Relaxed structures from a DFT study of CH2NCH adsorbed on Si-terminated TaSi2(10-12)

They can include metastable forms and reference structures, such as a clean host or a free molecule. Learned potentials proposed many of the starting structures, and made any amorphous part.

A slab (C2H3NSi60Ta27), relaxed in rev-vdW-DF2 with the first 45 atoms held:
93
Lattice="14.3049 0 0 -4.6427 10.6756 0 0 0 22.5" pbc="T T F"
Si 10.787 1.638 6
Si 6.519 2.264 6.038
Si -0.298 5.197 6
Si 9.74 5.822 6.038
Si 2.923 8.755 6
Si -1.344 9.381 6.038
Si 13.721 0.529 6.488
Si 2.636 4.087 6.488
Si 5.857 7.646 6.488
Ta 8.317 0.564 6.88
Si 4.068 1.101 6.86
Ta 11.538 4.123 6.88
Si 7.289 4.66 6.86
Ta 0.454 7.681 6.88
Si 10.509 8.218 6.86
Ta 0.257 3.004 7.31
Ta 3.478 6.563 7.31
Ta 6.698 10.121 7.31
Ta 1.67 0.107 7.74
Ta 4.891 3.665 7.74
Ta 8.112 7.224 7.74
Si 9.069 3.049 7.759
Si -2.015 6.607 7.759
Si 1.205 10.166 7.759
Si 12.182 1.921 8.132
Si 1.098 5.48 8.132
Si 4.319 9.038 8.132
Si 6.761 2.045 8.581
Si 2.493 2.671 8.62
Si 9.981 5.604 8.581
Si 5.714 6.229 8.62
Si -1.103 9.162 8.581
Si 8.935 9.788 8.62
Si 9.695 0.936 9.069
Si -1.389 4.494 9.069
Si 1.831 8.053 9.069
Si 0.042 1.508 9.442
Si 3.263 5.067 9.442
Si 6.483 8.625 9.442
Ta 4.291 0.971 9.461
Ta 7.512 4.53 9.461
Ta 10.733 8.088 9.461
Ta 10.536 3.411 9.891
Ta -0.548 6.97 9.891
Ta 2.672 10.528 9.891
Ta 11.945 0.499 10.342
Si 5.04 3.437 10.299
Ta 0.858 4.068 10.295
Si 8.275 7.012 10.342
Ta 4.084 7.619 10.338
Si -2.804 10.555 10.306
Si 8.193 2.33 10.697
Si 11.412 5.863 10.68
Si 0.315 9.44 10.695
Si 5.986 6.007 11.139
Si 2.714 2.462 11.234
Si 12.759 3.07 11.184
Si 1.698 6.629 11.169
Si 9.219 9.623 11.165
Si 4.913 10.216 11.206
Si 5.644 1.347 11.717
Si 8.845 4.95 11.747
Si -2.213 8.453 11.694
Ta 0.325 1.44 12.019
Ta 3.508 4.953 12.045
Ta 6.715 8.506 12.005
Si 2.492 9.063 12.138
Si -0.693 5.492 12.206
Si 10.404 1.909 12.269
Ta 3.332 0.228 12.376
Ta 6.518 3.754 12.366
Ta 9.722 7.462 12.441
Ta 7.909 0.903 12.825
Ta 11.117 4.499 12.849
Ta 0.039 8.024 12.841
Si 1.119 3.871 12.928
Si 12.425 0.348 12.98
Si 4.405 7.312 13.025
Si 4.122 2.631 13.234
Si -3.583 9.85 13.211
Si 12.919 2.818 13.607
Si 8.849 3.309 13.625
Si 6.421 6.019 13.551
Si 1.738 6.268 13.577
Si -2.242 6.886 13.631
Si 4.656 9.589 13.602
Si 0.999 10.413 13.618
N 8.139 8.165 13.785
C 7.511 9.409 13.966
C 7.634 7.064 14.666
H 6.972 9.52 14.916
H 8.48 6.448 15.014
H 7.125 7.484 15.551

A slab (C2H3NSi60Ta27), relaxed in rev-vdW-DF2 with the first 45 atoms held:
93
Lattice="14.3049 0 0 -4.6427 10.6756 0 0 0 22.5" pbc="T T F"
Si 10.787 1.638 6
Si 6.519 2.264 6.038
Si -0.298 5.197 6
Si 9.74 5.822 6.038
Si 2.923 8.755 6
Si -1.344 9.381 6.038
Si 13.721 0.529 6.488
Si 2.636 4.087 6.488
Si 5.857 7.646 6.488
Ta 8.317 0.564 6.88
Si 4.068 1.101 6.86
Ta 11.538 4.123 6.88
Si 7.289 4.66 6.86
Ta 0.454 7.681 6.88
Si 10.509 8.218 6.86
Ta 0.257 3.004 7.31
Ta 3.478 6.563 7.31
Ta 6.698 10.121 7.31
Ta 1.67 0.107 7.74
Ta 4.891 3.665 7.74
Ta 8.112 7.224 7.74
Si 9.069 3.049 7.759
Si -2.015 6.607 7.759
Si 1.205 10.166 7.759
Si 12.182 1.921 8.132
Si 1.098 5.48 8.132
Si 4.319 9.038 8.132
Si 6.761 2.045 8.581
Si 2.493 2.671 8.62
Si 9.981 5.604 8.581
Si 5.714 6.229 8.62
Si -1.103 9.162 8.581
Si 8.935 9.788 8.62
Si 9.695 0.936 9.069
Si -1.389 4.494 9.069
Si 1.831 8.053 9.069
Si 0.042 1.508 9.442
Si 3.263 5.067 9.442
Si 6.483 8.625 9.442
Ta 4.291 0.971 9.461
Ta 7.512 4.53 9.461
Ta 10.733 8.088 9.461
Ta 10.536 3.411 9.891
Ta -0.548 6.97 9.891
Ta 2.672 10.528 9.891
Ta 11.96 0.51 10.347
Si 5.068 3.457 10.316
Ta 0.867 4.07 10.289
Si 8.25 6.999 10.299
Ta 4.084 7.63 10.294
Si -2.821 10.562 10.341
Si 8.172 2.324 10.706
Si 11.398 5.873 10.678
Si 0.328 9.428 10.687
Si 2.771 2.497 11.188
Si 12.79 3.057 11.181
Si 1.672 6.646 11.163
Si 9.211 9.566 11.171
Si 4.923 10.198 11.176
Si 5.922 6.012 11.253
Si 8.836 4.89 11.726
Si -2.216 8.444 11.683
Si 5.591 1.355 11.787
Ta 3.492 5.013 12.001
Ta 6.732 8.518 12.039
Ta 0.389 1.468 12.101
Si 10.393 1.927 12.184
Si -0.743 5.521 12.185
Si 2.534 9.052 12.193
Ta 3.255 0.223 12.436
Ta 6.522 3.778 12.422
Ta 9.741 7.287 12.359
Ta 7.894 0.914 12.845
Ta 11.124 4.466 12.816
Ta 0.031 8.04 12.843
Si 1.032 4 12.896
Si 4.344 7.424 12.929
Si 12.398 0.202 13.05
Si 4.074 2.814 13.259
Si 7.327 6.203 13.255
Si 9.947 9.55 13.493
Si 12.691 2.6 13.605
Si 8.867 3.296 13.616
Si 1.787 6.337 13.579
Si -2.251 6.879 13.623
Si 4.944 9.81 13.578
Si 1.012 10.386 13.62
N 1.817 1.116 13.812
C -2.851 10.428 14.182
C 2.761 1.989 14.547
H 2.217 2.847 14.99
H -2.38 10.147 15.136
H 3.258 1.417 15.346

A slab (C2H3NSi60Ta27), relaxed in rev-vdW-DF2 with the first 45 atoms held:
93
Lattice="14.3049 0 0 -4.6427 10.6756 0 0 0 22.5" pbc="T T F"
Si 10.787 1.638 6
Si 6.519 2.264 6.038
Si -0.298 5.197 6
Si 9.74 5.822 6.038
Si 2.923 8.755 6
Si -1.344 9.381 6.038
Si 13.721 0.529 6.488
Si 2.636 4.087 6.488
Si 5.857 7.646 6.488
Ta 8.317 0.564 6.88
Si 4.068 1.101 6.86
Ta 11.538 4.123 6.88
Si 7.289 4.66 6.86
Ta 0.454 7.681 6.88
Si 10.509 8.218 6.86
Ta 0.257 3.004 7.31
Ta 3.478 6.563 7.31
Ta 6.698 10.121 7.31
Ta 1.67 0.107 7.74
Ta 4.891 3.665 7.74
Ta 8.112 7.224 7.74
Si 9.069 3.049 7.759
Si -2.015 6.607 7.759
Si 1.205 10.166 7.759
Si 12.182 1.921 8.132
Si 1.098 5.48 8.132
Si 4.319 9.038 8.132
Si 6.761 2.045 8.581
Si 2.493 2.671 8.62
Si 9.981 5.604 8.581
Si 5.714 6.229 8.62
Si -1.103 9.162 8.581
Si 8.935 9.788 8.62
Si 9.695 0.936 9.069
Si -1.389 4.494 9.069
Si 1.831 8.053 9.069
Si 0.042 1.508 9.442
Si 3.263 5.067 9.442
Si 6.483 8.625 9.442
Ta 4.291 0.971 9.461
Ta 7.512 4.53 9.461
Ta 10.733 8.088 9.461
Ta 10.536 3.411 9.891
Ta -0.548 6.97 9.891
Ta 2.672 10.528 9.891
Ta 11.956 0.51 10.305
Si 5.034 3.437 10.301
Ta 0.871 4.069 10.295
Si 8.292 7.012 10.336
Ta 4.084 7.642 10.305
Si -2.827 10.558 10.314
Si 8.178 2.315 10.697
Si 11.385 5.877 10.69
Si 0.319 9.449 10.683
Si 12.797 3.056 11.144
Si 5.914 6.018 11.195
Si 1.699 6.633 11.165
Si 4.914 10.207 11.186
Si 2.7 2.454 11.261
Si 9.165 9.55 11.272
Si 8.851 4.882 11.646
Si 5.644 1.363 11.723
Si -2.24 8.481 11.726
Ta 0.295 1.387 12.027
Ta 3.509 4.966 12.021
Ta 6.724 8.529 12.021
Si 10.38 1.946 12.23
Si -0.688 5.485 12.217
Si 2.559 9.063 12.223
Ta 3.313 0.22 12.397
Ta 6.493 3.806 12.379
Ta 9.735 7.238 12.518
Ta 7.923 0.925 12.845
Ta 11.132 4.478 12.804
Ta 0.099 8.072 12.815
Si 12.194 0.265 12.944
Si 1.114 3.857 12.934
Si 4.363 7.376 12.947
Si 4.136 2.671 13.243
Si 7.229 6.252 13.219
Si -3.742 9.775 13.286
Si 12.782 2.647 13.549
Si 8.709 3.374 13.646
Si 1.747 6.262 13.575
Si 4.859 9.731 13.592
Si 1.016 10.453 13.625
Si -2.039 6.994 13.682
N 10.111 5.84 14.305
C 9.775 4.526 14.659
C 11.151 6.486 15.165
H 10.212 4.184 15.606
H 10.734 7.326 15.742
H 11.63 5.761 15.848

A slab (C2H3NSi60Ta27), relaxed in rev-vdW-DF2 with the first 45 atoms held:
93
Lattice="14.3049 0 0 -4.6427 10.6756 0 0 0 22.5" pbc="T T F"
Si 10.787 1.638 6
Si 6.519 2.264 6.038
Si -0.298 5.197 6
Si 9.74 5.822 6.038
Si 2.923 8.755 6
Si -1.344 9.381 6.038
Si 13.721 0.529 6.488
Si 2.636 4.087 6.488
Si 5.857 7.646 6.488
Ta 8.317 0.564 6.88
Si 4.068 1.101 6.86
Ta 11.538 4.123 6.88
Si 7.289 4.66 6.86
Ta 0.454 7.681 6.88
Si 10.509 8.218 6.86
Ta 0.257 3.004 7.31
Ta 3.478 6.563 7.31
Ta 6.698 10.121 7.31
Ta 1.67 0.107 7.74
Ta 4.891 3.665 7.74
Ta 8.112 7.224 7.74
Si 9.069 3.049 7.759
Si -2.015 6.607 7.759
Si 1.205 10.166 7.759
Si 12.182 1.921 8.132
Si 1.098 5.48 8.132
Si 4.319 9.038 8.132
Si 6.761 2.045 8.581
Si 2.493 2.671 8.62
Si 9.981 5.604 8.581
Si 5.714 6.229 8.62
Si -1.103 9.162 8.581
Si 8.935 9.788 8.62
Si 9.695 0.936 9.069
Si -1.389 4.494 9.069
Si 1.831 8.053 9.069
Si 0.042 1.508 9.442
Si 3.263 5.067 9.442
Si 6.483 8.625 9.442
Ta 4.291 0.971 9.461
Ta 7.512 4.53 9.461
Ta 10.733 8.088 9.461
Ta 10.536 3.411 9.891
Ta -0.548 6.97 9.891
Ta 2.672 10.528 9.891
Ta 11.945 0.512 10.296
Si 5.048 3.438 10.343
Ta 0.85 4.082 10.288
Si 8.265 7 10.32
Ta 4.091 7.623 10.301
Si -2.829 10.556 10.297
Si 8.179 2.327 10.7
Si 11.4 5.886 10.691
Si 0.321 9.426 10.703
Si 2.678 2.467 11.194
Si 12.781 3.08 11.157
Si 1.695 6.631 11.181
Si 4.904 10.178 11.16
Si 5.893 5.972 11.279
Si 9.137 9.57 11.266
Si 5.676 1.317 11.609
Si 8.873 4.883 11.72
Si -2.209 8.475 11.718
Ta 0.29 1.405 12.016
Ta 3.499 4.928 12.042
Ta 6.708 8.529 12.03
Si 10.417 1.913 12.173
Si -0.672 5.484 12.221
Si 2.498 9.093 12.266
Ta 3.297 0.258 12.359
Ta 9.779 7.337 12.39
Ta 6.545 3.75 12.531
Ta 11.152 4.475 12.829
Ta 0.054 8.03 12.845
Si 12.207 0.286 12.935
Ta 7.91 0.965 12.864
Si 1.12 3.811 12.934
Si 4.296 7.39 12.936
Si 7.426 6.29 13.165
Si -3.695 9.784 13.234
Si 4.102 2.624 13.319
Si 12.819 2.679 13.562
Si 8.989 3.296 13.625
Si 1.661 6.182 13.589
Si -2.205 6.879 13.63
Si 4.918 9.813 13.573
Si 0.819 10.483 13.686
N 5.666 2.517 14.377
C 6.35 1.243 14.551
C 6.184 3.695 14.9
H 5.444 4.46 15.145
H 6.736 1.121 15.571
H 7.021 3.598 15.595

A slab (C2H3NSi60Ta27), relaxed in rev-vdW-DF2 with the first 45 atoms held:
93
Lattice="14.3049 0 0 -4.6427 10.6756 0 0 0 22.5" pbc="T T F"
Si 10.787 1.638 6
Si 6.519 2.264 6.038
Si -0.298 5.197 6
Si 9.74 5.822 6.038
Si 2.923 8.755 6
Si -1.344 9.381 6.038
Si 13.721 0.529 6.488
Si 2.636 4.087 6.488
Si 5.857 7.646 6.488
Ta 8.317 0.564 6.88
Si 4.068 1.101 6.86
Ta 11.538 4.123 6.88
Si 7.289 4.66 6.86
Ta 0.454 7.681 6.88
Si 10.509 8.218 6.86
Ta 0.257 3.004 7.31
Ta 3.478 6.563 7.31
Ta 6.698 10.121 7.31
Ta 1.67 0.107 7.74
Ta 4.891 3.665 7.74
Ta 8.112 7.224 7.74
Si 9.069 3.049 7.759
Si -2.015 6.607 7.759
Si 1.205 10.166 7.759
Si 12.182 1.921 8.132
Si 1.098 5.48 8.132
Si 4.319 9.038 8.132
Si 6.761 2.045 8.581
Si 2.493 2.671 8.62
Si 9.981 5.604 8.581
Si 5.714 6.229 8.62
Si -1.103 9.162 8.581
Si 8.935 9.788 8.62
Si 9.695 0.936 9.069
Si -1.389 4.494 9.069
Si 1.831 8.053 9.069
Si 0.042 1.508 9.442
Si 3.263 5.067 9.442
Si 6.483 8.625 9.442
Ta 4.291 0.971 9.461
Ta 7.512 4.53 9.461
Ta 10.733 8.088 9.461
Ta 10.536 3.411 9.891
Ta -0.548 6.97 9.891
Ta 2.672 10.528 9.891
Ta 11.946 0.507 10.319
Si 5.048 3.435 10.311
Ta 0.864 4.064 10.297
Si 8.259 6.994 10.303
Ta 4.082 7.625 10.291
Si -2.797 10.559 10.365
Si 8.174 2.326 10.694
Si 11.405 5.883 10.69
Si 0.308 9.443 10.713
Si 9.189 9.569 11.135
Si 2.734 2.474 11.24
Si 12.784 3.069 11.179
Si 5.919 6.014 11.249
Si 1.689 6.628 11.163
Si 4.918 10.183 11.155
Si 5.625 1.344 11.739
Si 8.856 4.904 11.72
Si -2.225 8.477 11.726
Ta 3.517 4.972 12.021
Ta 6.728 8.508 12.032
Ta 0.304 1.369 12.053
Si 10.377 1.949 12.183
Si -0.69 5.478 12.204
Si 2.545 9.03 12.184
Ta 6.533 3.783 12.388
Ta 9.744 7.314 12.372
Ta 3.303 0.269 12.517
Ta 7.915 0.91 12.83
Ta 11.134 4.468 12.822
Ta 0.065 8.01 12.832
Si 1.117 3.826 12.928
Si 4.357 7.412 12.93
Si 12.212 0.272 12.982
Si 7.347 6.195 13.243
Si 4.168 2.697 13.265
Si 9.548 9.624 13.511
Si 12.719 2.632 13.601
Si 8.86 3.311 13.621
Si 1.74 6.236 13.565
Si -2.225 6.855 13.622
Si 4.993 9.842 13.564
Si 1.068 10.389 13.625
C 1.172 0.282 14
N -2.21 10.365 14.355
H 0.844 0.996 14.773
C -2.003 9.764 15.479
H -1.007 9.372 15.693
H -2.802 9.682 16.224

A slab (C2H3NSi60Ta27), relaxed in rev-vdW-DF2 with the first 45 atoms held:
93
Lattice="14.3049 0 0 -4.6427 10.6756 0 0 0 22.5" pbc="T T F"
Si 10.787 1.638 6
Si 6.519 2.264 6.038
Si -0.298 5.197 6
Si 9.74 5.822 6.038
Si 2.923 8.755 6
Si -1.344 9.381 6.038
Si 13.721 0.529 6.488
Si 2.636 4.087 6.488
Si 5.857 7.646 6.488
Ta 8.317 0.564 6.88
Si 4.068 1.101 6.86
Ta 11.538 4.123 6.88
Si 7.289 4.66 6.86
Ta 0.454 7.681 6.88
Si 10.509 8.218 6.86
Ta 0.257 3.004 7.31
Ta 3.478 6.563 7.31
Ta 6.698 10.121 7.31
Ta 1.67 0.107 7.74
Ta 4.891 3.665 7.74
Ta 8.112 7.224 7.74
Si 9.069 3.049 7.759
Si -2.015 6.607 7.759
Si 1.205 10.166 7.759
Si 12.182 1.921 8.132
Si 1.098 5.48 8.132
Si 4.319 9.038 8.132
Si 6.761 2.045 8.581
Si 2.493 2.671 8.62
Si 9.981 5.604 8.581
Si 5.714 6.229 8.62
Si -1.103 9.162 8.581
Si 8.935 9.788 8.62
Si 9.695 0.936 9.069
Si -1.389 4.494 9.069
Si 1.831 8.053 9.069
Si 0.042 1.508 9.442
Si 3.263 5.067 9.442
Si 6.483 8.625 9.442
Ta 4.291 0.971 9.461
Ta 7.512 4.53 9.461
Ta 10.733 8.088 9.461
Ta 10.536 3.411 9.891
Ta -0.548 6.97 9.891
Ta 2.672 10.528 9.891
Ta 11.952 0.508 10.293
Si 5.034 3.436 10.298
Ta 0.86 4.07 10.291
Si 8.264 6.998 10.332
Ta 4.091 7.624 10.335
Si -2.798 10.568 10.318
Si 8.183 2.319 10.688
Si 11.419 5.86 10.662
Si 0.311 9.442 10.71
Si 12.76 3.081 11.159
Si 5.999 6.027 11.159
Si 1.701 6.629 11.172
Si 9.202 9.607 11.174
Si 4.933 10.167 11.174
Si 2.698 2.456 11.259
Si 5.62 1.336 11.726
Si 8.827 4.925 11.732
Si -2.235 8.483 11.758
Ta 0.267 1.445 12.009
Ta 3.528 4.957 12.051
Ta 6.848 8.539 12.097
Si 10.364 1.955 12.209
Si -0.677 5.488 12.187
Si 2.526 9.056 12.189
Ta 3.294 0.221 12.425
Ta 6.502 3.743 12.369
Ta 9.801 7.346 12.36
Ta 7.913 0.902 12.818
Ta 11.111 4.496 12.828
Si 12.17 0.395 12.915
Si 1.124 3.867 12.926
Ta 0.045 8.03 12.858
Si 4.439 7.395 13.004
Si 4.107 2.62 13.264
Si -3.876 9.885 13.282
Si 12.839 2.765 13.583
Si 8.83 3.326 13.628
Si 6.403 5.998 13.555
Si 1.771 6.281 13.582
Si -2.189 6.814 13.623
Si 4.921 9.779 13.607
Si 1.005 10.424 13.622
N 8.227 8.042 13.787
C 9.435 8.615 14.252
C 7.595 7.038 14.683
H 8.35 6.403 15.182
H 9.768 8.259 15.234
H 7.006 7.563 15.458
